Relaxed surfaces of HfVP (Pnma)

Miller indices refer to the conventional cell with roughly a = 6.5 Å, b = 3.5 Å, c = 7.8 Å. A slab's termination, or an adsorbate's site, needn't be the most stable one. Unless it was free, the lattice is the bulk crystal's, which may come from another functional.

A (210) slab (20 Hf, 20 P and 20 V atoms), relaxed in r2SCAN:
60
Lattice="7.8376 0 0 0 9.5434 0 0 0 25.8159" pbc="T T F"
P 0.999 0.51 7.487
P 2.919 5.281 7.487
Hf 2.487 2.697 7.851
Hf 1.432 7.469 7.851
V 7.451 2.427 8.28
V 0.503 4.711 8.263
V 4.305 7.199 8.28
V 3.416 9.483 8.263
P 5.007 1.748 8.531
P 6.749 6.52 8.531
Hf 5.234 4.369 8.579
Hf 6.522 9.141 8.579
P 1.113 3.063 9.963
P 2.805 7.835 9.963
Hf 1.297 0.437 10.144
Hf 2.621 5.208 10.144
V 4.366 0.065 10.515
V 3.488 2.457 10.49
V 7.391 4.837 10.515
V 0.431 7.229 10.49
Hf 6.487 2.074 10.9
Hf 5.27 6.845 10.9
P 4.991 4.231 11.16
P 6.765 9.002 11.16
P 2.836 0.809 12.27
P 1.083 5.581 12.27
Hf 1.315 2.965 12.54
Hf 2.604 7.737 12.54
V 0.442 0.223 12.887
V 4.361 2.565 12.929
V 3.477 4.995 12.887
V 7.396 7.337 12.929
Hf 6.523 4.595 13.276
Hf 5.234 9.367 13.276
P 6.755 1.979 13.546
P 5.002 6.751 13.546
P 2.846 3.329 14.656
P 1.073 8.101 14.656
Hf 2.568 0.715 14.916
Hf 1.351 5.486 14.916
V 7.407 0.331 15.326
V 0.447 2.723 15.301
V 4.35 5.103 15.326
V 3.472 7.495 15.301
Hf 5.216 2.352 15.672
Hf 6.54 7.123 15.672
P 6.724 4.497 15.853
P 5.032 9.269 15.853
Hf 2.603 3.191 17.237
Hf 1.315 7.963 17.237
P 1.088 1.04 17.285
P 2.83 5.812 17.285
V 3.533 0.361 17.536
V 0.386 5.133 17.536
V 7.335 2.849 17.553
V 4.422 7.621 17.553
Hf 6.406 0.091 17.965
Hf 5.351 4.863 17.965
P 4.918 2.279 18.329
P 6.838 7.05 18.329

A (101) slab (12 Hf, 12 P and 12 V atoms), relaxed in r2SCAN:
36
Lattice="3.4677 0 0 0 10.218 0 0 0 28.8584" pbc="T T F"
P 0.867 7.891 7.507
Hf 2.601 9.859 7.686
Hf 0.867 5.197 8.006
V 2.601 2.834 8.513
P 0.867 1.163 8.866
V 2.601 7.195 9.034
V 0.867 9.039 9.774
P 2.601 4.858 9.901
V 0.867 3.201 10.297
Hf 2.601 0.846 10.869
Hf 0.867 6.283 11.278
P 2.601 8.286 11.288
P 0.867 1.935 12.529
Hf 2.601 3.934 12.553
Hf 0.867 9.381 12.965
V 2.601 7.017 13.5
P 0.867 5.369 13.919
V 2.601 1.213 14.067
V 0.867 2.993 14.792
P 2.601 9.055 14.94
V 0.867 7.408 15.358
Hf 2.601 5.043 15.894
Hf 0.867 0.272 16.305
P 2.601 2.271 16.33
P 0.867 6.138 17.571
Hf 2.601 8.141 17.58
Hf 0.867 3.36 17.99
V 2.601 1.006 18.561
P 0.867 9.566 18.957
V 2.601 5.385 19.084
V 0.867 7.229 19.824
P 2.601 3.043 19.992
V 0.867 1.372 20.345
Hf 2.601 9.227 20.853
Hf 0.867 4.566 21.172
P 2.601 6.534 21.352

A (112) slab (20 Hf, 20 P and 20 V atoms), relaxed in r2SCAN:
60
Lattice="7.4164 0 0 3.2427 9.9505 0 0 0 25.9424" pbc="T T F"
P 5.871 3.899 7.455
P 1.5 1.455 7.595
V 7.359 5.665 7.71
Hf 3.427 3.162 7.906
Hf 9.205 8.091 8.165
V 3.551 0.272 8.288
Hf 6.303 1.308 8.25
P 6.583 7.853 8.327
V 4.46 9.1 8.277
P 2.15 5.468 8.538
Hf 4.668 6.117 8.509
V 8.033 3.561 8.811
P 4.347 1.935 9.935
V 5.761 3.901 9.935
P 10.464 9.582 10.07
Hf 1.793 1.372 10.253
Hf 7.584 6.204 10.374
V 5.219 8.375 10.52
V 2.872 7.214 10.553
Hf 7.921 9.382 10.684
Hf 3.038 4.266 10.842
P 5.027 6.034 11.08
V 6.479 1.751 11.191
P 7.915 3.708 11.205
P 2.726 0.073 12.342
V 4.162 2.026 12.326
P 8.877 7.68 12.459
Hf 3.406 9.457 12.672
Hf 5.968 4.341 12.871
V 8.688 5.343 12.98
V 3.592 6.496 12.962
Hf 6.312 7.498 13.071
Hf 1.458 2.382 13.271
P 3.403 4.159 13.483
P 6.311 1.815 13.6
V 8.118 9.813 13.617
P 4.366 8.131 14.737
V 2.559 0.138 14.752
P 7.254 5.805 14.863
Hf 9.243 7.573 15.1
Hf 4.359 2.457 15.258
V 7.062 3.464 15.422
V 1.992 4.625 15.39
Hf 4.696 5.635 15.569
Hf 7.245 0.517 15.689
P 1.816 2.257 15.872
V 6.52 7.938 16.007
P 7.934 9.904 16.007
V 4.247 8.278 17.131
Hf 7.613 5.722 17.434
P 2.714 6.371 17.405
P 5.698 3.986 17.616
Hf 2.735 0.58 17.692
V 5.487 1.616 17.655
V 7.82 2.739 17.665
Hf 3.075 3.748 17.778
Hf 8.853 8.677 18.036
V 4.921 6.174 18.233
P 7.538 0.434 18.347
P 6.41 7.94 18.487

A (001) slab (8 Hf, 8 P and 8 V atoms), relaxed in r2SCAN:
24
Lattice="3.4677 0 0 0 6.5558 0 0 0 29.3954" pbc="T T F"
Hf 2.601 6.272 7.595
P 0.867 1.689 7.756
V 0.867 4.117 8.387
V 2.601 2.429 9.255
P 2.601 4.853 9.869
Hf 0.867 0.264 10.136
Hf 0.867 3.562 11.403
P 2.601 1.576 11.641
V 2.601 5.709 12.289
V 0.867 0.861 13.189
P 0.867 4.989 13.818
Hf 2.601 3.014 14.057
Hf 2.601 6.291 15.338
P 0.867 1.711 15.577
V 0.867 4.138 16.207
V 2.601 2.431 17.106
P 2.601 4.854 17.755
Hf 0.867 0.284 17.992
Hf 0.867 3.542 19.26
P 2.601 1.575 19.527
V 2.601 5.707 20.141
V 0.867 0.839 21.008
P 0.867 4.967 21.639
Hf 2.601 2.994 21.8
